Relaxed structures from a DFT study of the reaction SiH3CH3(g) → SiH3* + CH3* (dissociative adsorption) at neighbouring atoms of two dimers in one row (bare Si and bare Si) on otherwise H-covered Si(001)-2×1

They can include metastable forms and reference structures, such as a clean host or a free molecule. Learned potentials proposed many of the starting structures, and made any amorphous part.

A slab (CH52Si113), relaxed in r2SCAN+rVV10 with the first 64 atoms held:
166
Lattice="15.3748 0 0 0 15.3748 0 0 0 27.5" pbc="T T F"
H 1.922 0.789 6
H 5.766 0.789 6
H 9.609 0.789 6
H 13.453 0.789 6
H 1.922 3.055 6
H 5.766 3.055 6
H 9.609 3.055 6
H 13.453 3.055 6
H 1.922 4.633 6
H 5.766 4.633 6
H 9.609 4.633 6
H 13.453 4.633 6
H 1.922 6.899 6
H 5.766 6.899 6
H 9.609 6.899 6
H 13.453 6.899 6
H 1.922 8.476 6
H 5.766 8.476 6
H 9.609 8.476 6
H 13.453 8.476 6
H 1.922 10.742 6
H 5.766 10.742 6
H 9.609 10.742 6
H 13.453 10.742 6
H 1.922 12.32 6
H 5.766 12.32 6
H 9.609 12.32 6
H 13.453 12.32 6
H 1.922 14.586 6
H 5.766 14.586 6
H 9.609 14.586 6
H 13.453 14.586 6
Si 1.922 1.922 6.968
Si 5.766 1.922 6.968
Si 9.609 1.922 6.968
Si 13.453 1.922 6.968
Si 1.922 5.766 6.968
Si 5.766 5.766 6.968
Si 9.609 5.766 6.968
Si 13.453 5.766 6.968
Si 1.922 9.609 6.968
Si 5.766 9.609 6.968
Si 9.609 9.609 6.968
Si 13.453 9.609 6.968
Si 1.922 13.453 6.968
Si 5.766 13.453 6.968
Si 9.609 13.453 6.968
Si 13.453 13.453 6.968
Si 0 1.922 8.327
Si 3.844 1.922 8.327
Si 7.687 1.922 8.327
Si 11.531 1.922 8.327
Si 0 5.766 8.327
Si 3.844 5.766 8.327
Si 7.687 5.766 8.327
Si 11.531 5.766 8.327
Si 0 9.609 8.327
Si 3.844 9.609 8.327
Si 7.687 9.609 8.327
Si 11.531 9.609 8.327
Si 0 13.453 8.327
Si 3.844 13.453 8.327
Si 7.687 13.453 8.327
Si 11.531 13.453 8.327
Si 3.882 -0.001 9.688
Si 7.657 0.001 9.686
Si 11.564 0.001 9.684
Si 15.34 -0.001 9.686
Si 3.871 3.842 9.679
Si 7.652 3.844 9.68
Si 11.566 3.844 9.682
Si 15.342 3.843 9.681
Si 3.878 7.689 9.685
Si 7.657 7.688 9.683
Si 11.569 7.687 9.68
Si 15.343 7.688 9.684
Si 3.875 11.532 9.683
Si 7.652 11.53 9.687
Si 11.557 11.529 9.689
Si 15.339 11.532 9.685
Si 1.92 3.84 10.957
Si 9.607 3.831 10.952
Si 1.923 7.691 10.958
Si 9.615 7.698 10.953
Si 1.92 11.534 10.957
Si 9.603 11.535 10.968
Si 1.923 15.372 10.957
Si 9.611 15.365 10.959
Si 5.759 3.834 11.116
Si 13.454 3.837 11.123
Si 5.771 7.702 11.126
Si 13.454 7.695 11.127
Si 5.76 11.543 11.125
Si 13.45 11.537 11.127
Si 5.771 15.365 11.134
Si 13.45 15.368 11.129
Si 1.921 1.919 12.273
Si 9.608 1.915 12.274
Si 1.919 5.765 12.269
Si 9.626 5.766 12.252
Si 1.922 9.613 12.275
Si 9.608 9.605 12.29
Si 1.922 13.452 12.278
Si 9.591 13.453 12.287
Si 5.766 1.92 12.526
Si 13.45 1.917 12.527
Si 5.74 5.765 12.499
Si 13.464 5.764 12.514
Si 5.774 9.624 12.529
Si 13.447 9.618 12.531
Si 5.795 13.45 12.549
Si 13.433 13.45 12.541
Si 7.773 5.72 13.72
Si 0.107 1.918 13.766
Si 3.735 1.917 13.766
Si 7.795 1.907 13.769
Si 11.419 1.907 13.769
Si 0.111 5.764 13.767
Si 3.728 5.761 13.765
Si 11.436 5.751 13.753
Si 0.107 9.616 13.767
Si 3.739 9.619 13.766
Si 11.421 9.666 13.781
Si 7.788 9.798 13.793
Si 7.817 13.367 13.808
Si 11.398 13.429 13.781
Si 0.102 13.452 13.765
Si 3.744 13.452 13.762
Si 8.476 7.743 14.663
Si 10.857 7.698 14.939
Si 0.716 3.84 14.985
Si 3.124 3.839 14.984
Si 8.418 3.835 14.983
Si 10.824 3.838 14.982
Si 0.715 7.691 14.98
Si 3.123 7.691 14.973
Si 0.717 11.535 14.989
Si 3.125 11.538 14.989
Si 10.697 11.543 15.023
Si 8.386 15.343 14.977
Si 0.718 15.371 14.986
Si 3.126 15.369 14.985
Si 10.796 15.362 14.986
Si 8.271 11.569 15.311
H 7.838 7.497 16.273
H 0.184 0.001 16.38
H 3.66 0.001 16.38
H 7.866 0.007 16.377
H 11.334 0.006 16.379
H 0.182 3.844 16.38
H 3.66 3.848 16.379
H 7.869 3.88 16.372
H 11.349 3.858 16.38
H 0.191 7.685 16.379
H 3.65 7.677 16.372
H 11.209 7.662 16.392
H 0.181 11.531 16.383
H 3.662 11.532 16.384
H 11.382 11.529 16.354
H 5.953 9.708 16.822
H 9.037 9.322 17.369
Si 7.9 8.404 17.557
C 6.234 9.182 17.735
H 5.472 8.44 17.973
H 6.27 9.921 18.539
H 8.215 7.363 18.563

A slab (CH52Si113), relaxed in r2SCAN+rVV10 with the first 64 atoms held:
166
Lattice="15.3748 0 0 0 15.3748 0 0 0 27.5" pbc="T T F"
H 1.922 0.789 6
H 5.766 0.789 6
H 9.609 0.789 6
H 13.453 0.789 6
H 1.922 3.055 6
H 5.766 3.055 6
H 9.609 3.055 6
H 13.453 3.055 6
H 1.922 4.633 6
H 5.766 4.633 6
H 9.609 4.633 6
H 13.453 4.633 6
H 1.922 6.899 6
H 5.766 6.899 6
H 9.609 6.899 6
H 13.453 6.899 6
H 1.922 8.476 6
H 5.766 8.476 6
H 9.609 8.476 6
H 13.453 8.476 6
H 1.922 10.742 6
H 5.766 10.742 6
H 9.609 10.742 6
H 13.453 10.742 6
H 1.922 12.32 6
H 5.766 12.32 6
H 9.609 12.32 6
H 13.453 12.32 6
H 1.922 14.586 6
H 5.766 14.586 6
H 9.609 14.586 6
H 13.453 14.586 6
Si 1.922 1.922 6.968
Si 5.766 1.922 6.968
Si 9.609 1.922 6.968
Si 13.453 1.922 6.968
Si 1.922 5.766 6.968
Si 5.766 5.766 6.968
Si 9.609 5.766 6.968
Si 13.453 5.766 6.968
Si 1.922 9.609 6.968
Si 5.766 9.609 6.968
Si 9.609 9.609 6.968
Si 13.453 9.609 6.968
Si 1.922 13.453 6.968
Si 5.766 13.453 6.968
Si 9.609 13.453 6.968
Si 13.453 13.453 6.968
Si 0 1.922 8.327
Si 3.844 1.922 8.327
Si 7.687 1.922 8.327
Si 11.531 1.922 8.327
Si 0 5.766 8.327
Si 3.844 5.766 8.327
Si 7.687 5.766 8.327
Si 11.531 5.766 8.327
Si 0 9.609 8.327
Si 3.844 9.609 8.327
Si 7.687 9.609 8.327
Si 11.531 9.609 8.327
Si 0 13.453 8.327
Si 3.844 13.453 8.327
Si 7.687 13.453 8.327
Si 11.531 13.453 8.327
Si 7.657 0 9.687
Si 11.562 0 9.686
Si 15.34 -0.001 9.686
Si 3.871 3.843 9.68
Si 7.651 3.844 9.681
Si 11.563 3.845 9.684
Si 15.341 3.843 9.682
Si 3.878 7.688 9.684
Si 7.657 7.687 9.683
Si 11.57 7.685 9.68
Si 15.343 7.688 9.684
Si 3.875 11.533 9.682
Si 7.652 11.531 9.685
Si 11.561 11.531 9.686
Si 15.34 11.532 9.685
Si 3.882 15.373 9.689
Si 1.919 3.841 10.958
Si 9.604 3.834 10.957
Si 1.923 7.691 10.958
Si 9.616 7.695 10.95
Si 1.921 11.534 10.957
Si 9.606 11.541 10.961
Si 1.923 15.372 10.957
Si 9.61 15.362 10.963
Si 5.76 3.834 11.118
Si 13.453 3.838 11.124
Si 5.77 7.7 11.125
Si 13.454 7.694 11.126
Si 5.759 11.545 11.123
Si 13.452 11.537 11.126
Si 5.772 15.362 11.136
Si 13.449 15.367 11.129
Si 1.921 1.919 12.273
Si 9.608 1.914 12.274
Si 1.919 5.766 12.27
Si 9.618 5.771 12.262
Si 1.924 9.613 12.274
Si 9.616 9.611 12.272
Si 9.587 13.449 12.295
Si 1.922 13.453 12.278
Si 5.765 1.918 12.526
Si 13.45 1.917 12.528
Si 5.741 5.764 12.504
Si 13.464 5.765 12.517
Si 5.77 9.625 12.521
Si 13.452 9.618 12.528
Si 13.433 13.45 12.541
Si 5.797 13.446 12.554
Si 7.766 5.723 13.743
Si 0.108 1.918 13.767
Si 3.734 1.917 13.766
Si 7.795 1.898 13.766
Si 11.419 1.905 13.77
Si 0.111 5.766 13.77
Si 3.727 5.764 13.768
Si 11.434 5.754 13.756
Si 0.11 9.615 13.766
Si 3.74 9.62 13.765
Si 11.424 9.67 13.77
Si 7.794 9.796 13.76
Si 7.816 13.352 13.825
Si 11.398 13.426 13.783
Si 0.102 13.451 13.764
Si 3.744 13.45 13.763
Si 8.468 7.759 14.659
Si 10.856 7.708 14.93
Si 0.716 3.84 14.985
Si 3.124 3.839 14.984
Si 8.416 3.823 14.983
Si 10.821 3.837 14.982
Si 0.72 7.692 14.983
Si 3.13 7.695 14.979
Si 0.718 11.535 14.988
Si 3.127 11.537 14.99
Si 10.698 11.537 15.023
Si 8.386 15.337 14.981
Si 0.718 15.37 14.986
Si 3.127 15.368 14.985
Si 10.797 15.359 14.987
Si 8.271 11.529 15.312
H 7.766 7.879 16.264
H 0.184 0 16.38
H 3.66 0.002 16.38
H 7.869 0.012 16.382
H 11.335 0.005 16.381
H 0.183 3.844 16.381
H 3.661 3.846 16.379
H 7.868 3.848 16.374
H 11.345 3.858 16.383
H 0.191 7.688 16.38
H 3.666 7.687 16.375
H 11.231 7.681 16.376
H 0.18 11.529 16.381
H 3.662 11.53 16.384
H 11.386 11.518 16.352
H 9.664 6.055 17.731
Si 8.246 8.076 17.746
H 9.285 9.121 17.708
H 8.017 5.677 18.26
C 8.82 6.412 18.324
H 7.004 8.541 18.402
H 9.142 6.475 19.366

A slab (CH52Si113), relaxed in r2SCAN+rVV10 with the first 64 atoms held:
166
Lattice="15.3748 0 0 0 15.3748 0 0 0 27.5" pbc="T T F"
H 1.922 0.789 6
H 5.766 0.789 6
H 9.609 0.789 6
H 13.453 0.789 6
H 1.922 3.055 6
H 5.766 3.055 6
H 9.609 3.055 6
H 13.453 3.055 6
H 1.922 4.633 6
H 5.766 4.633 6
H 9.609 4.633 6
H 13.453 4.633 6
H 1.922 6.899 6
H 5.766 6.899 6
H 9.609 6.899 6
H 13.453 6.899 6
H 1.922 8.476 6
H 5.766 8.476 6
H 9.609 8.476 6
H 13.453 8.476 6
H 1.922 10.742 6
H 5.766 10.742 6
H 9.609 10.742 6
H 13.453 10.742 6
H 1.922 12.32 6
H 5.766 12.32 6
H 9.609 12.32 6
H 13.453 12.32 6
H 1.922 14.586 6
H 5.766 14.586 6
H 9.609 14.586 6
H 13.453 14.586 6
Si 1.922 1.922 6.968
Si 5.766 1.922 6.968
Si 9.609 1.922 6.968
Si 13.453 1.922 6.968
Si 1.922 5.766 6.968
Si 5.766 5.766 6.968
Si 9.609 5.766 6.968
Si 13.453 5.766 6.968
Si 1.922 9.609 6.968
Si 5.766 9.609 6.968
Si 9.609 9.609 6.968
Si 13.453 9.609 6.968
Si 1.922 13.453 6.968
Si 5.766 13.453 6.968
Si 9.609 13.453 6.968
Si 13.453 13.453 6.968
Si 0 1.922 8.327
Si 3.844 1.922 8.327
Si 7.687 1.922 8.327
Si 11.531 1.922 8.327
Si 0 5.766 8.327
Si 3.844 5.766 8.327
Si 7.687 5.766 8.327
Si 11.531 5.766 8.327
Si 0 9.609 8.327
Si 3.844 9.609 8.327
Si 7.687 9.609 8.327
Si 11.531 9.609 8.327
Si 0 13.453 8.327
Si 3.844 13.453 8.327
Si 7.687 13.453 8.327
Si 11.531 13.453 8.327
Si 3.876 0 9.684
Si 7.655 0 9.684
Si 11.566 0 9.682
Si 15.343 0 9.684
Si 3.877 3.843 9.684
Si 7.654 3.844 9.684
Si 11.566 3.842 9.68
Si 15.344 3.843 9.682
Si 3.876 7.687 9.684
Si 7.655 7.688 9.687
Si 11.56 7.689 9.686
Si 15.342 7.687 9.684
Si 3.876 11.531 9.684
Si 7.654 11.53 9.687
Si 11.559 11.531 9.685
Si 15.342 11.532 9.683
Si 1.922 0 10.959
Si 9.611 0.002 10.955
Si 1.923 3.843 10.958
Si 9.613 3.84 10.952
Si 1.921 7.687 10.96
Si 9.606 7.69 10.968
Si 1.922 11.531 10.958
Si 9.606 11.528 10.967
Si 5.765 0.002 11.125
Si 13.454 0.001 11.124
Si 5.764 3.844 11.127
Si 13.454 3.84 11.119
Si 5.764 7.686 11.127
Si 13.452 7.687 11.123
Si 5.763 11.53 11.128
Si 13.452 11.535 11.121
Si 1.922 1.922 12.275
Si 9.611 1.923 12.271
Si 1.923 5.764 12.275
Si 9.613 5.761 12.27
Si 1.92 9.61 12.275
Si 9.612 9.61 12.298
Si 1.921 13.453 12.274
Si 9.613 13.454 12.273
Si 5.765 1.923 12.529
Si 13.453 1.922 12.526
Si 5.76 5.766 12.53
Si 13.453 5.759 12.518
Si 5.752 9.607 12.53
Si 13.454 9.614 12.518
Si 5.76 13.454 12.525
Si 13.454 13.455 12.524
Si 0.109 1.923 13.767
Si 3.734 1.924 13.77
Si 7.798 1.925 13.765
Si 11.422 1.923 13.766
Si 0.103 5.76 13.759
Si 3.731 5.765 13.776
Si 7.794 5.753 13.756
Si 11.429 5.757 13.76
Si 0.103 9.614 13.76
Si 3.726 9.608 13.778
Si 7.77 9.608 13.784
Si 11.439 9.613 13.774
Si 0.108 13.454 13.767
Si 3.732 13.453 13.77
Si 7.79 13.463 13.76
Si 11.425 13.457 13.765
Si 8.446 7.675 14.914
Si 8.423 11.539 14.934
Si 0.716 0.001 14.987
Si 3.125 0.001 14.989
Si 8.406 0.004 14.985
Si 10.814 0.002 14.986
Si 0.715 3.844 14.988
Si 3.124 3.844 14.994
Si 8.405 3.843 14.99
Si 10.813 3.843 14.987
Si 0.692 7.687 14.973
Si 3.093 7.684 14.984
Si 10.839 7.683 14.976
Si 0.713 11.532 14.986
Si 3.121 11.533 14.991
Si 10.823 11.535 14.985
H 5.888 6.381 16.338
H 0.18 0 16.38
H 3.659 0 16.383
H 7.868 0.002 16.378
H 11.349 0.002 16.38
H 0.175 3.845 16.38
H 3.658 3.844 16.388
H 7.866 3.842 16.382
H 11.351 3.844 16.38
H 0.159 7.687 16.368
H 3.572 7.682 16.396
H 11.358 7.674 16.375
H 0.175 11.529 16.379
H 3.654 11.534 16.387
H 11.349 11.544 16.381
H 6.684 9.229 17.037
H 5.032 9.099 17.648
Si 6.167 6.893 17.708
C 6.057 8.757 17.796
H 7.523 6.426 18.1
H 5.176 6.269 18.626
H 6.393 9.111 18.773
